Relaxed structures: amorphous As45Ga16Se39

A learned potential made each cell by melting and quenching, and DFT then relaxed it at 0 K.

A cell of the glass, with its volume free (As44Ga16Se38), relaxed in r2SCAN+rVV10:
98
Lattice="13.8409 0 0 0 13.8409 0 0 0 13.8409" pbc="T T T"
Se 2.534 7.665 0.077
As 10.705 8.734 0.078
As 13.17 8.435 0.165
As 2.687 3.609 0.498
Se 5.991 8.491 0.574
As 0.91 0.393 1.108
Ga 7.246 6.328 1.065
Se 6.074 4.191 1.234
As 13.085 10.62 1.349
As 3.168 1.413 1.437
As 0.56 4.251 1.507
As 3.03 10.71 1.874
Ga 8.457 13.382 1.883
As 3.888 8.295 2.011
As 13.324 2.096 2.135
As 3.926 5 2.071
Se 9.61 3.34 2.361
Se 12.043 5.955 2.424
As 11.116 9.562 2.408
Se 10.743 13.43 2.633
Se 7.711 11.244 2.894
Se 6.682 0.879 3.025
Se 8.298 7.16 2.992
Ga 7.404 3.216 3.115
As 0.892 10.528 3.147
Ga 9.885 5.439 3.4
As 1.109 8.118 3.4
As 12.453 7.846 3.704
As 2.998 1.617 3.881
Ga 10.356 11.499 3.948
Se 3.779 11.798 3.877
As 1.061 4.615 3.982
As 0.573 2.164 4.349
As 3.47 4.027 4.274
Se 5.75 8.899 4.732
As 6.766 12.042 5.018
As 7.913 0.406 5.058
Se 6.777 4.004 5.237
Se 12.361 10.526 5.307
Ga 3.714 9.941 5.423
Se 1.978 8.206 5.624
Se 10.225 5.419 5.845
As 9.125 8.881 5.788
As 8.903 11.307 5.975
As 12.013 6.924 6.137
As 6.006 7.018 6.226
Ga 6.582 1.934 6.45
Se 11.572 1.272 7.028
As 11.256 9.163 6.998
Se 1.107 0.109 7.117
As 12.74 13.054 7.302
As 13.723 3.792 7.417
Se 4.291 11.246 7.451
Se 4.568 1.543 7.646
As 8.044 7.602 7.611
Se 4.374 7.277 7.933
As 2.222 4.611 7.994
Se 9.453 11.99 8.171
As 12.827 5.882 8.264
Ga 2.179 12.126 8.311
Ga 9.789 0.542 8.46
Se 8.083 2.278 8.478
As 1.202 6.818 8.66
Ga 5.058 9.358 8.843
Se 0.517 10.494 8.752
Se 7.428 9.321 9.174
Ga 5.998 1.363 9.536
As 13.614 2.763 9.718
As 12.869 12.16 9.802
As 10.212 4.772 9.852
As 6.97 5.782 10.252
Se 10.347 7.167 10.287
Se 6.641 12.954 10.296
Se 2.871 13.339 10.329
As 1.979 3.676 10.357
Se 10.647 0.34 10.714
Se 3.744 9.405 10.871
As 11.826 10.197 10.95
As 1.475 5.998 11.031
As 12.042 3.807 11.343
Ga 0.648 13.142 11.413
As 8.384 4.141 11.489
As 8.273 7.542 11.456
Se 5.226 2.259 11.612
Ga 8.704 13.152 11.611
Se 5.095 5.672 11.77
As 0.142 9.289 11.786
Ga 3.501 11.586 11.902
Se 13.269 5.714 12.184
Se 8.594 10.911 12.379
Ga 5.932 0.179 12.464
Ga 4.512 7.82 12.566
Se 0.193 1.178 12.785
Se 1.206 11.228 12.872
As 10.865 11.077 13.066
Se 9.014 5.812 13.223
Se 8.118 0.686 13.589
Se 4.868 12.293 13.673

A cell of the glass, with its volume free (As46Ga16Se40), relaxed in r2SCAN+rVV10:
102
Lattice="13.9333 0 0 0 13.9333 0 0 0 13.9333" pbc="T T T"
Se 7.09 1.494 -0.001
As 2.561 2.564 0.111
As 10.607 3.731 0.12
As 0.144 11.187 0.134
As 10.383 7.581 0.366
As 8.489 4.451 1.125
Ga 4.459 7.305 1.122
Se 13.889 9 1.124
Se 2.156 12.16 1.084
Ga 11.356 0.007 1.412
Se 10.925 11.424 1.481
Se 5.491 11.684 1.538
Se 2.368 6.167 1.828
As 8.761 10.522 2.123
As 7.583 12.715 2.197
Se 13.568 0.327 2.315
Se 9.792 1.476 2.476
As 2.681 2.048 2.557
Se 5.687 3.957 2.731
Se 6.222 7.491 2.685
Ga 12.444 9.951 2.737
Ga 3.342 4.372 3.102
Se 9.382 5.421 3.134
As 5.086 1.679 3.207
Se 13.509 4.16 3.352
Ga 1.881 11.762 3.411
Se 2.756 9.428 3.654
Se 11.023 8.401 3.826
As 13.317 1.878 4.084
Ga 5.093 8.937 4.154
Se 13.732 10.985 4.49
As 10.959 1.368 4.616
As 8.956 10.143 4.591
As 8.394 3.815 4.652
Se 6.373 10.852 4.961
Se 9.929 12.342 5.047
Se 3.152 12.861 5.094
As 2.337 1.151 5.352
Ga 0.699 4.691 5.442
Se 3.086 4.71 5.431
Se 0.367 7.202 5.396
As 4.608 2.134 5.719
As 10.707 3.619 5.68
Ga 2.263 8.711 5.944
Ga 12.081 8.049 5.951
Ga 12.081 11.908 6.043
As 8.592 7.184 6.064
Se 4.509 7.826 6.336
Se 7.326 5.122 6.354
As 7.982 0.871 6.476
As 12.594 0.343 6.69
Se 5.778 0.147 6.808
Se 10.673 6.394 7.017
Ga 6.018 9.657 7.104
Se 11.656 9.969 7.447
As 0.903 1.164 7.546
Se 1.662 10.39 7.623
As 0.061 3.522 7.651
Se 7.88 8.417 7.962
As 10.605 3.214 8.148
As 9.075 13.359 8.21
As 8.182 2.513 8.399
As 11.159 0.795 8.652
Se 2.159 4.402 8.664
Se 5.338 11.228 8.704
Ga 13.619 9.6 8.864
Se 6.032 3.301 9.085
Se 13.41 7.261 9.207
Ga 3.37 10.139 9.394
Se 3.631 7.675 9.779
As 5.819 1.053 10.015
Ga 1.524 6.526 10.087
As 8.315 0.845 10.193
As 0.204 0.626 10.527
As 2.671 0.821 10.466
As 9.982 7.063 10.582
Se 13.138 11.11 10.633
As 2.524 3.296 10.811
Se 6.726 8.667 11.108
As 0.106 3.08 11.234
As 11.651 5.383 11.263
Se 2.804 11.453 11.299
As 8.216 5.647 11.587
As 9.821 3.704 11.728
Ga 4.681 7.843 11.996
As 0.953 10.091 11.961
Se 9.44 10.61 12.062
As 10.898 8.696 12.184
As 5.497 2.091 12.281
Se 1.02 5.938 12.329
As 3.548 0.63 12.815
Se 11.456 0.14 12.927
As 13.84 0.146 12.942
As 7.455 9.731 13.111
As 6.064 11.847 13.126
Se 5.07 5.698 13.171
Ga 2.802 5.052 13.609
As 0.108 2.507 13.69
Se 3.744 9.152 13.732
As 8.092 13.21 13.717
As 11.969 5.786 13.772
As 8.207 6.574 13.861

A cell of the glass, with its volume free (As44Ga16Se38), relaxed in r2SCAN+rVV10:
98
Lattice="13.6925 0 0 0 13.6925 0 0 0 13.6925" pbc="T T T"
Ga 6.784 11.173 0.416
Se 12.763 1.892 0.639
As 4.596 3.888 0.613
Se 9.126 10.72 0.597
As 8.268 4.921 0.696
Se 2.602 0.147 0.995
Se 9.156 7.235 1.178
As 2.055 4.636 1.382
Se 12.588 6.104 1.357
As 9.637 0.497 1.628
As 7.33 1.397 1.812
Ga 13.51 3.813 1.828
As 5.798 5.723 1.867
As 1.946 7.02 1.863
Ga 0.575 0.658 2.088
Ga 13.378 10.448 2.219
Se 5.825 11.702 2.532
Ga 3.513 12.242 2.486
As 4.65 2.5 2.708
As 10.657 2.47 2.738
As 8.264 3.485 2.756
Se 4.135 7.218 2.779
Se 2.084 10.135 2.773
Ga 10.92 7.026 2.916
Se 13.102 12.631 3.428
As 2.739 3.901 3.64
As 9.339 12.815 3.672
Se 0.691 2.504 3.838
Se 11.77 9.179 3.757
As 6.084 4.24 3.871
As 7.187 0.342 4.211
Se 8.093 9.133 4.222
Se 10.366 5.384 4.496
Ga 1.261 11.508 4.677
As 10.618 0.983 4.815
Se 0.867 6.499 4.814
Se 3.214 12.927 4.86
As 7.22 7.11 5.152
Ga 13.248 8.424 5.539
Se 8.52 1.835 5.654
Se 4.062 8.851 5.697
Ga 4.482 11.177 6.075
As 9.419 6.829 6.308
Ga 8.342 10.419 6.263
Se 10.481 11.531 6.535
Se 0.619 10.279 6.566
Se 6.621 12.081 6.585
Se 12.593 3.369 6.794
As 0.238 5.554 6.898
As 6.046 8.362 6.928
Se 2.471 1.912 6.976
As 3.923 5.431 7.286
Se 12.296 7.174 7.457
Se 8.861 4.983 7.751
Se 6.165 2.369 7.962
Se 8.646 9.033 8.244
Ga 0.522 2.083 8.272
Ga 3.933 3.188 8.331
Se 3.452 11.225 8.347
As 2.144 6.512 8.42
As 10.862 10.034 8.361
Se 10.481 1.534 8.501
Ga 10.894 3.977 8.456
Se 13.422 13.339 8.505
As 5.711 6.52 8.578
As 4.595 13.134 9.308
As 8.632 12.827 9.539
Ga 1.486 12.009 9.692
As 7.19 2.646 10.056
As 11.975 0.735 10.21
As 4.763 8.192 10.196
Se 10.307 11.318 10.338
As 6.455 11.741 10.313
As 13.048 6.48 10.445
Se 0.496 9.932 10.414
As 13.663 2.564 10.611
As 11.929 4.28 10.625
Se 3.282 3.121 10.697
As 2.517 5.366 10.698
As 6.212 4.733 11.189
Se 2.99 13.14 11.164
As 6.959 8.704 11.287
Se 7.937 6.424 11.411
Se 11.303 7.736 11.48
As 8.928 0.358 11.699
As 5.505 1.521 11.664
As 4.23 6.575 11.996
As 6.745 13.11 12.343
As 0.736 5.709 12.372
As 1.253 10.094 12.685
Se 10.084 4.056 13.018
As 6.652 3.151 13.135
As 2.064 7.695 13.084
Se 12.552 12.462 13.237
Ga 10.837 6.292 13.308
Se 5.692 9.179 13.313
Ga 10.148 12.583 13.252
As 12.642 10.079 13.627

A cell of the glass, with its volume free (As46Ga16Se40), relaxed in r2SCAN+rVV10:
102
Lattice="13.9742 0 0 0 13.9742 0 0 0 13.9742" pbc="T T T"
Ga 13.516 13.269 0.107
Se 12.096 1.177 0.374
Se 1.14 3.091 0.533
As 4.76 8.505 0.68
As 4.84 10.984 0.952
Ga 8.879 13.855 1.039
Se 4.545 5.297 1.121
As 2.307 8.626 1.129
Se 1.797 13.09 1.121
Se 12.768 7.796 1.265
Ga 10.264 7.907 1.316
Se 9.199 2.227 1.356
Se 9.25 5.753 1.471
Ga 2.99 3.715 1.95
Ga 13.303 2.298 2.075
Se 6.821 10.615 2.323
Se 6.621 13.936 2.29
As 7.176 2.334 2.614
As 3.171 10.372 2.726
Se 10.045 12.519 2.819
Se 1.776 5.735 2.904
Se 12.174 4.151 3.114
As 5.204 8.936 3.136
Ga 2.219 0.208 3.307
Se 3.757 2.025 3.355
Ga 12.617 8.982 3.403
Se 10.165 9.044 3.624
Se 13.791 11.012 3.668
Se 13.932 0.876 3.969
Ga 12.322 12.842 4.112
Ga 8.178 13.347 4.116
Ga 13.92 5.102 4.362
As 3.347 6.504 4.545
As 9.973 6.805 4.631
Se 3.615 12.595 4.591
As 9.092 4.038 4.729
As 7.501 7.021 4.891
Se 8.002 1.77 4.954
Se 13.444 7.4 5.197
As 1.79 8.199 5.608
Se 6.902 12.216 5.811
As 5.214 13.951 5.87
As 3.498 4.516 5.953
As 7.087 4.814 6.05
As 11.285 13.673 6.141
Se 1.117 3.886 6.191
Se 7.477 8.815 6.445
As 10.482 4.454 6.847
As 10.271 11.483 6.756
As 1.074 13.235 6.758
As 10.689 6.979 6.94
As 1.383 10.928 7.402
As 3.877 10.733 7.56
Se 1.789 7.622 7.904
Ga 3.471 5.872 8.003
As 12.876 13.21 7.99
As 8.566 7.51 8.141
Se 12.163 10.838 8.118
As 4.365 13.09 8.091
Se 8.733 1.963 8.158
As 8.405 4.431 8.231
Se 13.056 2.21 8.391
As 8.929 12.777 8.372
As 2.301 0.436 8.519
Ga 0.37 4.229 8.626
Se 5.479 6.824 8.76
Se 2.705 3.977 9.44
As 13.007 6.099 9.419
As 9.757 9.236 9.444
As 7.958 10.932 9.712
As 3.356 10.109 9.884
As 1.007 10.959 9.898
As 5.822 13.196 10.135
As 10.607 13.382 10.082
As 11.093 4.753 10.278
As 9.634 1.654 10.407
Se 6.218 2.79 10.44
As 11.991 2.477 10.52
Ga 4.579 7.975 10.603
As 2.124 13.051 10.599
As 4.459 1.231 10.945
As 5.515 4.792 11.544
Se 12.368 8.557 11.538
As 4.558 11.486 11.556
As 9.42 11.791 11.602
Se 8.399 6.205 11.704
Ga 9.725 8.232 11.734
As 3.028 4.628 11.8
As 13.545 6.422 11.845
Se 2.764 6.993 11.832
Se 6.028 9.516 11.791
Se 0.537 0.397 11.871
Se 11.689 5.109 12.619
Se 7.89 13.053 12.969
Se 1.584 9.979 13.223
Se 4.523 1.104 13.331
Ga 2.163 1.028 13.649
Ga 13.207 9.589 13.578
Se 9.217 9.37 13.779
As 6.285 4.209 13.857
As 7.493 6.446 13.924
Se 11.95 11.562 13.907

A cell of the glass, with its volume free (As44Ga16Se38), relaxed in r2SCAN+rVV10:
98
Lattice="13.8889 0 0 0 13.8889 0 0 0 13.8889" pbc="T T T"
Se 5.786 3.144 0.511
Se 0.628 0.784 0.772
As 5.569 9.062 0.987
Se 1.114 4.072 1.066
Se 5.757 6.743 1.077
As 5.906 13.263 1.062
Ga 0.839 6.403 1.18
As 3.361 10.247 1.186
Se 9.354 1.013 1.404
Ga 12.65 4.023 1.435
Se 12.281 6.511 1.571
As 8.528 10.606 1.612
Ga 7.1 1.687 1.785
As 12.643 13.746 1.944
As 13.097 10.007 2.036
Se 8.756 4.97 2.438
As 0.392 12.052 2.619
As 7.843 6.978 2.679
As 4.711 11.825 2.663
Se 2.364 7.391 2.811
As 6.525 10.15 2.992
Se 9.714 11.957 3.15
As 11.234 2.931 3.179
Se 3.993 4.151 3.626
Ga 0.749 9.087 3.671
Ga 11.338 10.238 3.736
Ga 11.87 6.768 3.943
As 12.625 1.098 4.122
Se 7.15 1.495 4.118
As 1.084 1.99 4.129
Se 10.065 8.233 4.331
Ga 5.054 2.366 4.794
Se 11.96 4.477 4.93
Ga 1.651 6.415 4.908
As 0.54 4.2 4.962
Se 2.04 10.5 5.102
As 0.312 12.188 5.082
Se 3.884 0.3 5.245
Se 6.576 7.144 5.151
Se 13.534 7.703 5.428
Ga 4.778 5.455 5.457
As 7.219 12.173 5.681
Se 12.174 11.197 5.803
As 8.061 4.044 6.147
As 1.86 0.927 6.385
As 4.989 11.431 6.594
Se 3.164 6.684 6.669
As 8.22 6.432 6.793
Se 9.759 0.873 6.925
Se 5.761 3.666 6.853
As 7.487 0.167 7.294
As 8.422 10.675 7.326
Ga 0.744 3.849 7.381
Se 12.946 2.072 7.599
Se 2.773 2.721 7.744
As 6.196 9.759 8.056
As 8.787 2.889 8.235
As 10.861 4.31 8.377
Se 13.876 5.829 8.487
As 4.605 12.994 8.493
As 6.812 6.805 8.848
Se 2.4 11.932 9.014
As 8.221 12.46 9.084
Se 12.522 12.768 9.056
Se 12.483 8.854 9.343
As 8.782 8.077 9.649
As 12.314 2.784 9.755
As 6.049 11.481 9.874
As 10.928 0.534 10.036
As 7.458 4.684 9.966
As 10.247 6.094 10.117
Se 2.933 8.352 10.118
Ga 0.719 13.19 10.366
Ga 12.301 10.838 10.63
Se 5.337 4.071 10.736
As 13.843 5.021 10.698
Se 1.083 1.506 11.012
Ga 2.432 10.455 11.03
Se 2.313 4.788 11.115
As 12.153 7.366 11.154
Se 4.994 0.428 11.44
Se 8.471 1.885 11.377
As 8.797 5.361 11.962
Se 10.327 10.714 11.971
Se 0.393 11.386 12.043
As 2.939 6.913 12.078
As 8.328 7.805 12.071
Ga 6.227 2.381 12.215
Se 11.463 13.827 12.346
As 6.238 10.261 12.615
Ga 13.35 1.508 12.773
As 10.586 8.528 12.86
As 3.967 11.233 12.883
Se 11.781 3.435 13.05
Se 1.007 7.856 13.125
Ga 9.952 1.766 13.187
As 3.982 13.636 13.453
As 7.615 12.083 13.67

A cell of the glass, with its volume free (As46Ga16Se40), relaxed in r2SCAN+rVV10:
102
Lattice="14.0627 0 0 0 14.0627 0 0 0 14.0627" pbc="T T T"
As 11.277 1.728 0.203
As 3.949 8.802 0.268
Se 2.073 7.216 0.714
As 2.879 11.037 0.725
Se 7.56 1.2 0.904
Se 7.599 9.857 1.024
As 4.903 12.589 1.044
As 0.354 3.841 1.389
As 13.03 5.906 1.387
As 13.213 12.017 1.44
As 13.548 9.528 1.478
Se 5.903 6.401 1.702
Se 1.907 0.599 1.927
As 11.1 4.514 2.069
As 7.509 4.648 2.131
As 9.384 6.272 2.09
As 11.16 9.19 2.078
Se 12.12 0.768 2.227
As 10.852 11.746 2.163
Ga 7.179 0.452 3.21
Ga 1.981 7.067 3.16
Se 7.02 12.181 3.463
Se 13.69 6.678 3.582
Se 0.199 12.257 3.628
Se 5.252 1.911 3.7
Se 2.473 9.331 3.72
Ga 3.285 0.513 3.84
As 0.096 9.705 3.863
Ga 11.107 1.901 4.042
As 5.759 7.084 4.017
Se 11.615 4.198 4.372
Se 3.368 5.527 4.36
Se 8.03 8.619 4.38
Se 8.72 1.82 4.559
As 7.203 5.08 4.598
As 9.295 6.542 4.56
Se 3.509 12.328 4.736
Se 10.975 11.092 5.347
Ga 5.816 12.215 5.603
Ga 12.74 12.664 5.565
Se 12.079 0.874 6.039
Se 2.423 1.44 5.999
Ga 4.935 1.692 6.19
As 9.044 12.237 6.235
Ga 9.609 0.542 6.495
As 2.952 6.526 6.58
As 1.289 8.432 6.715
Ga 7.637 8.989 6.82
Se 5.595 10.184 6.821
Ga 2.309 13.172 6.752
Se 13.147 7.408 6.865
Se 6.328 14.045 7.037
Se 5.362 3.771 7.18
Se 0.276 12.013 7.177
As 1.417 4.738 7.327
Se 6.934 6.723 7.415
As 8.613 3.903 7.86
Se 10.702 5.223 7.928
As 9.817 9.449 7.929
Se 9.25 1.714 8.558
Ga 3.468 4.103 8.55
As 14.004 6.195 8.736
As 9.019 11.657 8.652
Se 3.308 12.982 8.926
As 1.677 7.916 9.133
As 3.079 10.626 9.071
Se 13.282 2.594 9.525
Se 11.184 12.288 9.643
Ga 12.086 4.637 9.794
As 6.75 6.637 9.774
As 0.685 10.074 9.815
As 9.458 8.107 9.979
Se 3.291 2.197 10.111
As 8.27 4.69 10.229
Se 4.394 5.775 10.215
As 11.882 8.418 10.413
As 10.61 0.246 10.939
Ga 1.108 2.979 10.916
As 4.286 10.659 11.218
Ga 4.724 3.696 11.444
As 8.841 10.03 11.457
Se 8.26 13.993 11.51
Se 7.028 3.242 11.626
Se 1.263 5.27 11.635
As 11.278 10.371 11.924
Se 11.133 5.177 12.036
As 3.259 8.553 11.971
Se 1.061 9.614 12.202
As 12.389 7.156 12.515
As 2.566 11.96 12.462
Se 0.861 1.305 12.715
As 11.889 13.728 12.989
Se 4.41 13.825 12.958
As 8.383 8.356 13.299
As 13.266 3.042 13.401
As 6.531 11.421 13.625
As 10.786 8.662 13.742
As 10.298 12.101 13.847
As 8.173 13.321 13.774
Se 4.089 3.588 13.866
Ga 1.984 4.872 13.881
Ga 2.941 1.43 14.044
